Relaxed point defects in Ba4Zr3TiO12 (I4mm)

Each is one defect in a periodic cell, named by the atoms that it adds and removes. Nearby atoms may have rearranged, and its site needn't be the most stable one. Unless it was free, the lattice is the bulk crystal's, which may come from another functional.

One O vacancy (Ba16O47Ti4Zr12, net moment 0.8 μB), relaxed in r2SCAN:
79
Lattice="-8.302 8.302 0 8.302 8.302 0 0 -8.302 -8.323" pbc="T T T"
O 0 -4.138 -8.294
Ba -2.09 -2.09 -8.289
Ba 2.09 -2.09 -8.289
O -4.138 0 -8.294
O 4.138 0 -8.294
Ba -6.206 2.095 -8.285
Ba -2.09 2.09 -8.289
Ba 2.09 2.09 -8.289
Ba 6.206 2.095 -8.285
O 0 4.138 -8.294
Ba -2.095 6.206 -8.285
Ba 2.095 6.206 -8.285
O -4.151 4.151 -8.236
O 4.151 4.151 -8.236
O 0 -6.25 -6.28
O -6.25 0 -6.28
Zr 0 0 -6.262
O 6.25 0 -6.28
O 0 6.25 -6.28
Zr 0 -4.156 -6.215
O 0 -2.075 -6.209
Zr -4.156 0 -6.215
O -2.075 0 -6.209
O 2.075 0 -6.209
Zr 4.156 0 -6.215
O -4.153 2.133 -6.207
O 0 2.075 -6.209
O 4.153 2.133 -6.207
O -6.168 4.149 -6.207
O 6.168 4.149 -6.207
Ti -4.151 4.151 -6.209
O -2.133 4.153 -6.207
Zr 0 4.156 -6.215
O 2.133 4.153 -6.207
Ti 4.151 4.151 -6.209
O -4.149 6.168 -6.207
O 4.149 6.168 -6.207
Zr 0 8.302 -6.037
Ba -2.103 2.103 -4.158
Ba 2.103 2.103 -4.158
O -4.151 4.151 -4.187
O 4.151 4.151 -4.187
Ba -6.199 6.199 -4.158
Ba 6.199 6.199 -4.158
O 0 0 -4.096
Ba -6.198 2.104 -4.108
Ba 6.198 2.104 -4.108
O 0 4.161 -4.132
Ba -2.104 6.198 -4.108
Ba 2.104 6.198 -4.108
O -4.141 8.302 -4.132
O 0 8.302 -4.054
O 4.141 8.302 -4.132
O 0 12.443 -4.132
Ti 0 0 -2.228
O -2.075 4.15 -2.057
O 2.075 4.15 -2.057
O -4.152 6.227 -2.057
O 4.152 6.227 -2.057
O -4.152 10.377 -2.057
O 4.152 10.377 -2.057
O -2.075 12.454 -2.057
O 2.075 12.454 -2.057
O 0 -1.985 -2.012
O -1.985 0 -2.012
O 1.985 0 -2.012
O 0 1.985 -2.012
Zr -4.151 4.151 -2.042
Zr 0 4.15 -2.045
Zr 4.151 4.151 -2.042
O 0 6.287 -2.045
Zr -4.152 8.302 -2.045
O -2.014 8.302 -2.045
Ti 0 8.302 -1.991
O 2.014 8.302 -2.045
Zr 4.152 8.302 -2.045
O 0 10.316 -2.045
Zr 0 12.454 -2.045
O 0 8.302 -0.03
